Relaxed structures: amorphous Si72Mg23B5 oxynitride with 43% N

A learned potential made each cell by melting and quenching, and DFT then relaxed it at 0 K.

A cell of the glass, with its volume free (B2Mg10N26O34Si30), relaxed in r2SCAN+rVV10:
102
Lattice="10.6293 0 0 0 10.6293 0 0 0 10.6293" pbc="T T T"
O 0.84 8.328 0.211
Si 2.268 3.253 0.312
N 6.947 4.28 0.269
O 7.116 9.555 0.526
Si 6.52 0.454 0.655
O 7.626 1.604 0.74
N 1.034 2.067 0.755
Si 8.22 3.129 0.756
N 3.058 0.199 1.126
O 4.752 5.738 1.146
Mg 3.245 8.492 1.132
O 10.126 5.915 1.172
N 7.357 6.695 1.28
N 2.161 4.497 1.378
Si 6.309 5.366 1.399
Si 0.042 8.726 1.505
Si 7.403 8.379 1.582
Si 1.507 0.799 1.795
N 9.089 8.331 1.943
O 0.268 10.301 1.907
Si 3.407 5.335 2.033
O 5.756 0.577 2.055
Si 8.93 6.533 2.053
N 8.945 3.664 2.17
Mg 0.353 4.493 2.35
O 2.831 6.863 2.373
Si 4.258 0.162 2.484
O 0.699 8.1 2.875
N 4.078 9.192 2.882
O 6.418 4.653 2.957
O 6.613 8.477 2.973
O 4.023 4.684 3.386
N 1.703 1.162 3.47
Si 8.108 4.246 3.504
Si 1.72 7.046 3.613
Mg 9.851 9.577 3.644
O 4.123 1.248 3.718
N 8.707 5.944 3.694
O 8.453 0.406 3.826
O 1.106 5.561 3.883
Si 5.272 8.642 3.901
B 5.23 4.604 4.009
B 2.919 1.226 4.313
N 7.974 3.226 4.798
O 4.788 7.354 4.795
O 8.528 8.598 4.87
Si 0.956 0.869 5.007
Si 8.684 1.732 5.022
Si 7.604 10.032 4.952
N 2.095 7.717 5.087
N 5.96 9.689 5.059
O 5.509 4.501 5.247
Si 8.736 6.892 5.191
O 0.268 10.063 5.163
N 10.398 2.03 5.395
N 2.518 1.058 5.722
Mg 1.288 5.758 5.921
O 10.192 6.893 5.903
Si 3.552 7.504 5.886
N 8.003 0.584 6.125
O 7.625 6.367 6.233
Mg 7.064 4.366 6.313
Mg 0.575 8.523 6.252
Si 5.434 9.809 6.711
O 3.231 6.236 6.835
O 4.998 0.75 6.858
Si 0.027 2.708 6.937
O 1.1 4.023 7.033
N 3.992 8.839 6.981
Si 3.498 1.316 7.18
O 9.189 3.303 7.338
N 3.504 2.893 7.597
N 6.75 9.341 7.7
Si 7.935 10.528 7.672
O 9.391 9.75 7.895
Mg 7.369 7.369 7.961
N 0.382 1.529 8.136
Si 2.374 3.911 8.213
N 1.24 9.164 8.172
N 6.858 3.743 8.333
Si 3.034 9.336 8.364
Si 0.099 10.473 8.505
Si 8.232 2.774 8.573
Mg 4.073 6.546 8.624
N 3.184 0.36 8.708
O 7.899 1.187 8.665
O 0.776 6.476 8.904
Mg 4.842 3.479 9.034
O 5.962 6.23 8.951
O 3.281 4.909 9.101
O 8.462 5.963 9.097
Si 7.097 5.119 9.34
Si 1.41 7.832 9.376
O 1.285 3.543 9.515
N 3.111 8.119 9.607
Mg 10.165 5.335 9.847
Si 0.102 1.963 9.903
O 10.405 0.269 10.05
N 9.292 3.062 9.98
O 5.374 0.522 10.148
Si 3.776 0.948 10.25
N 3.738 2.584 10.527

A cell of the glass, with its volume free (B2Mg9N26O35Si31), relaxed in r2SCAN+rVV10:
103
Lattice="10.7161 0 0 0 10.7161 0 0 0 10.7161" pbc="T T T"
Si 7.649 8.212 0.014
N 7.58 6.412 0.27
O 5.405 2.012 0.412
Si 10.529 9.032 0.518
Si 10 2.788 0.631
Si 4.399 6.108 0.646
Si 1.718 2.221 0.722
N 6.285 9.067 0.742
O 9.068 8.431 0.794
Mg 1.318 5.361 0.946
O 10.288 6.054 0.867
Si 2.733 7.949 0.899
O 1.13 8.137 0.943
Si 4.076 2.554 1.115
Mg 6.935 2.585 1.34
N 3.547 9.368 1.267
O 10.437 10.351 1.435
O 2.944 6.408 1.519
N 2.83 1.297 1.602
N 8.903 2 1.624
N 0.709 3.388 1.61
Si 7.054 5.888 1.846
O 5.484 6.306 1.833
O 7.507 4.366 1.951
Si 9.266 0.473 2.227
Si 6.344 9.794 2.321
N 4.049 3.665 2.358
Si 3.369 10.624 2.401
O 7.845 10.43 2.45
N 5.06 0.181 2.79
O 7.743 6.596 3.153
O 6.734 2.281 3.321
Mg 8.351 3.314 3.42
Si 0.817 3.666 3.351
O 1.351 5.273 3.444
O 6.229 8.684 3.48
O 10.117 0.586 3.622
N 2.264 10.075 3.723
Si 5.648 1.317 3.939
Si 3.523 3.413 3.91
O 10.11 3.559 4.145
O 2.584 7.496 4.229
Si 7.175 7.652 4.234
B 1.843 8.646 4.16
N 1.925 2.779 4.284
Si 0.641 10.548 4.332
N 0.436 8.786 4.516
O 4.371 2.109 4.638
Si 2.3 5.903 4.643
O 8.439 8.427 4.93
N 3.612 4.83 4.984
O 6.308 0.433 5.141
O 6.249 6.93 5.339
Mg 2.822 1.07 5.482
Si 9.921 8.194 5.544
N 0.739 0.643 5.85
Mg 0.277 2.846 5.831
O 8.76 0.415 6.047
O 7.445 2.618 6.093
O 1.48 5.923 6.061
O 9.739 6.669 6.165
Si 7.298 1.018 6.269
O 5.773 4.218 6.463
Si 4.229 4.698 6.614
Si 10.148 0.095 6.786
Si 5.661 7.24 6.814
B 6.918 3.613 6.952
Si 0.176 5.794 7.022
O 5.484 8.844 6.959
N 10.109 9.078 7.047
N 3.883 0.39 7.124
O 4.251 6.375 7.079
N 10.408 4.22 7.367
O 6.646 0.502 7.674
Si 5.308 10.293 7.697
N 3.509 3.831 7.886
O 6.688 6.685 7.881
Mg 8.445 7.508 7.928
N 2.234 8.759 7.946
O 10.186 0.942 8.171
N 7.537 3.895 8.162
O 0.508 6.923 8.225
Si 0.601 8.571 8.22
Si 3.027 10.157 8.286
Si 9.136 4.217 8.523
Mg 2.904 6.943 8.587
Mg 3.678 1.928 8.67
O 2.036 0.602 8.945
O 9.066 5.911 8.968
Mg 6.504 5.312 9.249
O 7.794 8.689 9.24
N 4.53 10.052 9.259
Si 0.442 0.505 9.399
Si 3.318 4.352 9.517
N 0.152 9.524 9.634
O 2.145 5.461 9.755
N 4.758 4.96 10.214
N 9.317 3.91 10.262
N 3.971 7.575 10.375
N 2.958 2.938 10.466
N 0.358 1.687 10.558
Si 9.136 5.62 10.63
Si 4.737 9.123 10.686

A cell of the glass, with its volume free (B2Mg10N26O34Si30), relaxed in r2SCAN+rVV10:
102
Lattice="10.7174 0 0 0 10.7174 0 0 0 10.7174" pbc="T T T"
Si 10.116 10.455 0.081
O 5.777 5.527 0.294
Mg 3.033 4.64 0.612
N 5.401 1.006 0.764
Si 3.754 1.489 0.897
O 1.379 5.327 1.343
N 8.798 5.67 1.341
O 10.479 7.816 1.309
O 2.917 9.096 1.324
O 3.979 6.829 1.372
Si 9.503 1.639 1.602
O 7.871 1.919 1.807
Si 5.239 5.845 1.793
N 9.764 10.633 1.755
Si 6.548 0.814 2.074
Si 9.486 6.869 2.219
N 4.547 4.371 2.319
O 3.15 1.586 2.442
Si 3.336 7.939 2.397
N 7.103 9.991 2.371
O 10.278 2.676 2.592
Mg 6.555 3.48 2.762
N 6.337 6.485 2.81
Si 8.695 9.826 2.839
Si 1.34 5.752 2.894
O 2.114 7.203 3.158
N 8.893 8.156 3.269
N 5.848 1.649 3.356
Mg 1.375 2.559 3.404
Mg 6.343 8.415 3.359
N 10.458 6.183 3.555
O 4.335 8.424 3.556
Si 4.279 1.512 3.751
N 2.034 4.489 3.781
Si 3.713 4.455 3.82
Mg 9.389 4.143 3.908
O 9.086 0.005 4.204
N 7.354 4.535 4.431
Si 6.266 5.897 4.382
Si 10.042 7.654 4.477
O 3.796 0.238 4.622
O 1.053 0.904 4.619
O 3.845 2.862 4.605
N 4.637 5.411 4.94
Si 10.491 10.53 4.977
N 0.207 8.935 5.131
N 6.489 7.438 5.307
Mg 4.31 7.48 5.367
N 8.793 2.918 5.591
B 7.604 3.711 5.619
O 9.274 7.103 5.849
Mg 4.729 3.671 6.147
O 1.183 2.979 6.154
Si 3.746 10.634 6.202
Si 1.231 1.34 6.274
Si 7.735 7.317 6.401
O 3.319 9.051 6.437
N 10.355 0.603 6.581
O 5.298 10.666 6.711
Si 9.05 1.757 6.769
N 6.644 3.788 6.797
N 2.652 0.863 7.037
Mg 10.311 8.618 7.073
O 7.629 1.057 7.266
O 7.469 5.998 7.278
O 3.241 4.205 7.438
B 6.465 5.063 7.373
O 3.733 6.965 7.439
Si 1.57 3.753 7.534
O 8.189 8.499 7.541
O 0.754 5.142 7.608
Si 2.802 8.306 7.832
Si 6.256 0.486 7.887
N 1.227 7.807 7.938
O 9.415 2.544 8.216
Si 3.823 5.554 8.266
N 5.5 5.36 8.481
Mg 7.764 3.477 8.647
O 5.255 1.531 8.688
Si 1.032 6.324 8.693
N 1.323 2.726 8.822
Mg 3.019 1.647 8.938
O 6.677 10.093 8.983
Si 7.704 8.858 9.12
O 3.247 9.041 9.245
O 2.597 5.767 9.383
Si 10.517 2.622 9.481
O 8.01 5.262 9.555
Si 6.554 6.01 9.725
N 10.432 6.55 9.736
O 6.839 7.603 9.67
N 9.117 9.197 9.999
Si 5.495 2.228 10.235
O 6.864 2.966 10.184
O 10.052 3.958 10.243
N 0.782 9.487 10.346
Si 10.44 8.104 10.446
N 3.881 2.831 10.537
N 10.104 1.439 10.63
Si 9.369 5.374 10.553
Si 2.443 9.612 10.594
O 2.784 0.505 10.656

A cell of the glass, with its volume free (B2Mg10N26O34Si30), relaxed in r2SCAN+rVV10:
102
Lattice="10.7823 0 0 0 10.7823 0 0 0 10.7823" pbc="T T T"
Si 5.826 5.538 0.143
O 3.204 6.82 0.101
Mg 3.223 8.889 0.335
Mg 9.81 3.168 0.51
Si 2.016 1.127 0.731
N 1.246 4.273 0.702
N 4.765 10.235 0.717
N 9.845 10.182 0.695
Si 8.84 0.749 0.759
O 7.248 0.418 0.85
O 6.858 4.529 0.87
Si 0.206 5.669 0.912
Si 6.382 9.819 0.869
N 9.407 5.11 0.962
N 3.174 2.428 1.1
N 5.406 6.769 1.365
Si 3.741 6.647 1.649
Si 2.444 3.883 1.84
O 1.449 0.186 1.942
Si 8.053 4.97 1.916
N 9.326 1.846 1.976
O 3.458 5.116 2.143
Si 10.557 10.076 2.204
O 0.81 6.151 2.335
N 6.821 9.104 2.341
N 2.996 7.993 2.383
O 0.458 8.645 2.438
Si 6.342 7.455 2.662
Si 1.459 7.495 2.914
N 7.48 6.242 2.991
O 1.764 3.531 3.243
N 8.028 3.875 3.279
Si 7.643 10.163 3.414
Si 8.594 2.255 3.45
Mg 3.139 9.902 3.541
N 9.391 10.061 3.52
O 7.39 1.018 3.738
O 5.426 7.639 4.021
Si 7.443 5.114 4.294
O 1.466 7.208 4.517
Si 2.31 3.263 4.736
N 4.824 10.354 4.681
O 2.301 1.648 4.781
O 3.843 3.772 4.909
N 7.416 9.274 4.913
O 9.167 2.322 5.011
Si 5.694 8.916 5.018
N 1.56 9.907 4.986
Si 9.125 9.385 5.109
O 6.206 4.635 5.224
O 8.375 5.87 5.429
Si 1.009 8.427 5.531
O 10.14 8.229 5.555
O 1.422 4 5.845
Si 1.872 0.517 5.891
Mg 7.702 1.143 5.932
Si 5.082 3.71 5.925
Si 4.793 0.487 6.13
O 9.217 10.556 6.249
N 5.634 2.082 6.343
B 9.297 5.647 6.292
Mg 10.502 3.094 6.372
O 5.088 8.382 6.481
Mg 1.418 5.842 6.738
N 3.267 0.358 6.933
O 1.587 7.881 6.918
N 0.691 1.227 6.961
N 10.208 5.277 7.132
O 6.128 10.667 7.062
Si 10.134 0.342 7.504
N 4.81 4.031 7.611
O 8.953 1.563 7.795
Mg 2.914 9.015 7.804
Si 5.744 9.209 7.754
O 7.083 8.378 8.038
Si 5.644 2.553 8.11
Mg 2.201 1.309 8.415
N 2.631 5.932 8.443
O 7.178 2.771 8.648
O 10.392 10.069 8.615
Si 3.664 4.674 8.739
B 8.302 2.021 8.917
N 4.598 9.526 8.905
Mg 9.877 5.677 9.144
N 2.671 3.218 9.201
O 10.562 3.786 9.361
N 4.881 1.699 9.463
O 8.955 7.362 9.456
Si 7.414 7.703 9.471
O 2.016 8.545 9.537
O 6.499 6.354 9.686
Si 2.027 6.905 9.711
Si 4.467 0.052 9.951
Si 1.185 3.424 10.015
Mg 10.405 8.712 9.979
O 2.746 0.323 10.215
O 8.785 1.782 10.171
N 4.592 4.497 10.263
Si 3.99 2.889 10.413
N 0.494 6.646 10.351
O 7.012 8.828 10.538
O 0.846 1.862 10.602

A cell of the glass, with its volume free (B3Mg9N25O34Si29), relaxed in r2SCAN+rVV10:
100
Lattice="10.4977 0 0 0 10.4977 0 0 0 10.4977" pbc="T T T"
Si 2.981 9.972 0.01
O 3.024 8.347 0.116
Si 9.229 2.904 0.151
Mg 4.242 6.978 0.207
O 7.72 2.356 0.31
Si 9.473 5.945 0.418
O 7.898 6.368 0.413
O 5.308 1.889 0.532
B 3.986 1.564 0.619
O 3.629 4.964 0.665
O 1.243 3.862 0.842
Si 5.193 4.724 1.247
N 3.586 0.374 1.264
O 10.364 0.195 1.494
O 5.429 6.339 1.63
O 9.772 2.853 1.709
B 0.607 3.297 1.893
O 9.912 5.87 1.982
N 5.397 3.877 2.61
Mg 5.032 10.251 2.646
Mg 8.376 1.555 2.884
O 3.936 7.909 2.87
Mg 0.287 7.317 3.019
Si 5.459 7.294 3.025
N 6.502 8.579 3.002
O 9.385 8.82 3.022
Si 0.14 10.025 2.999
O 1.128 3.142 3.111
N 1.476 9.015 3.096
N 6.368 1.108 3.257
O 3.085 5.404 3.688
Si 6.011 2.631 3.827
O 7.7 3.293 3.847
Si 7.953 8.541 3.839
N 10.16 0.841 3.944
Si 4.567 4.736 3.859
Mg 9.371 5.025 3.867
Si 2.924 8.704 3.935
N 5.608 6.071 4.274
Si 0.515 2.196 4.352
O 0.55 5.908 4.4
O 8.175 6.925 4.362
N 4.002 9.904 4.565
N 4.492 3.261 4.675
Si 2.083 5.899 4.915
O 9.853 3.23 4.999
Mg 6.268 0.13 5.07
O 1.95 2.065 5.152
N 7.947 9.504 5.235
Si 6.978 6.202 5.291
N 2.456 7.556 5.266
Si 8.108 3.155 5.547
Si 3.134 3.06 5.623
N 6.66 2.257 5.823
N 7.893 4.866 5.836
O 0.146 9.039 5.797
B 3.724 10.239 5.913
N 2.364 4.606 6.112
Si 9.166 9.353 6.315
Si 1.646 8.603 6.381
O 6.558 7.03 6.612
N 2.554 9.961 6.688
N 4.976 0.38 6.754
Si 5.48 2.045 7.066
N 3.886 2.839 7.211
N 8.885 3.103 7.363
Mg 0.773 4.035 7.438
Si 8.552 4.758 7.396
O 4.507 5.636 7.395
O 9.97 5.644 7.449
O 9.034 0.261 7.526
O 0.778 1.99 7.473
Si 3.369 4.514 7.595
O 4.614 8.378 7.563
O 1.118 7.706 7.728
N 8.931 8.301 7.717
Si 5.389 6.968 7.754
Si 9.766 1.791 7.98
Mg 2.312 0.885 8.104
Si 5.099 9.825 8.096
Si 10.098 7.124 8.224
O 6.19 2.247 8.546
O 7.605 5.367 8.482
Si 8.272 9.559 8.667
O 6.679 9.806 8.656
N 2.266 4.542 8.855
O 4.013 10.375 9.193
N 5.73 6.975 9.382
N 9.96 1.728 9.691
Mg 1.403 8.122 9.681
Si 6.835 5.828 9.82
N 1.421 10.212 9.761
N 10.335 6.94 9.869
O 9.08 9.782 10.018
Si 6.301 2.714 10.093
O 9.411 4.425 10.179
Si 10.433 0.203 10.391
O 3.123 2.411 10.379
Si 2.556 3.942 10.385
N 6.085 4.375 10.361

A cell of the glass, with its volume free (B2Mg10N26O34Si30), relaxed in r2SCAN+rVV10:
102
Lattice="10.8051 0 0 0 10.8051 0 0 0 10.8051" pbc="T T T"
N 4.497 10.499 0.069
N 1.858 6.835 0.159
O 6.533 8.754 0.167
O 2.031 9.25 0.177
Si 5.824 5.536 0.343
Si 2.746 5.482 0.494
Si 0.274 1.282 0.565
O 6.947 1.851 0.607
Si 9.423 3.843 0.856
N 10.363 5.176 0.927
N 4.311 5.909 0.999
N 2.025 1 1.057
Si 5.436 9.572 1.108
Mg 3.229 2.718 1.169
N 10.702 2.765 1.248
Si 1.56 8.057 1.435
N 6.938 5.687 1.515
O 10.609 0.13 1.679
O 2.22 4.4 1.719
N 10.704 7.853 1.681
Si 0.597 4.264 1.884
O 4.846 2.393 1.999
Si 6.169 1.548 2.057
O 6.146 10.687 2.126
N 4.98 8.435 2.248
Si 1.25 0.049 2.433
Si 4.241 6.92 2.405
O 8.689 3.774 2.487
Mg 7.024 7.622 2.543
O 2.616 7.155 2.597
O 1.863 9.374 2.64
Si 7.672 5.161 2.916
Si 9.911 7.483 3.104
N 8.6 6.466 3.325
O 7.037 1.763 3.438
N 0.162 4.286 3.541
B 9.694 3.651 3.639
N 4.896 6.272 3.846
O 1.366 0.752 3.866
Mg 5.302 9.9 3.887
O 4.012 0.422 4.089
N 9.391 8.907 4.144
N 6.768 4.344 4.241
Mg 2.235 8.195 4.26
N 0.36 7.008 4.442
N 6.646 8.399 4.478
Si 7.404 2.785 4.644
Si 2.721 0.982 4.783
N 9.111 3.088 4.795
Si 0.565 5.338 4.88
O 2.588 2.567 4.999
Si 5.436 5.11 5.01
Si 5.37 7.466 5.048
O 2.152 5.137 5.328
O 3.995 8.374 5.315
Si 8.064 8.875 5.27
Si 10.435 8.284 5.355
O 0.98 9.203 5.58
O 4.507 4.03 5.812
B 9.57 3.736 6.034
Si 2.877 3.795 5.99
O 7.029 2.196 6.133
N 10.375 4.847 6.129
O 7.385 10.154 6.1
O 2.565 0.279 6.28
N 5.617 6.324 6.295
N 9.206 8.186 6.543
Si 1.582 9.952 6.923
Mg 3.775 7.656 7.168
O 9.051 3.3 7.328
O 0.375 0.135 7.452
Si 7.882 2.157 7.534
N 2.45 3.452 7.582
O 2.107 8.663 7.728
Si 7.196 10.272 7.717
N 8.457 0.631 8.092
Mg 9.988 5.162 8.051
Mg 5.265 5.393 8.079
O 5.758 0.104 8.2
Mg 1.717 1.641 8.256
O 3.375 6.001 8.281
Si 8.991 8.157 8.254
N 7.364 8.703 8.428
Si 2.295 4.764 8.628
Si 10.035 0.128 8.685
O 6.843 2.685 8.676
O 0.836 5.333 8.895
N 4.613 8.594 8.9
O 9.328 6.771 8.995
O 9.902 9.324 9.003
N 2.938 0.257 9.064
Si 4.49 10.328 9.094
Mg 2.628 7.968 9.506
Si 6.145 8.119 9.483
N 0.003 1.147 9.746
O 6.106 6.451 9.698
O 2.867 4.274 10.16
Si 6.943 2.986 10.263
O 8.407 3.684 10.433
O 5.737 4.084 10.356
Mg 10.597 6.735 10.623
Si 2.781 10.707 10.742
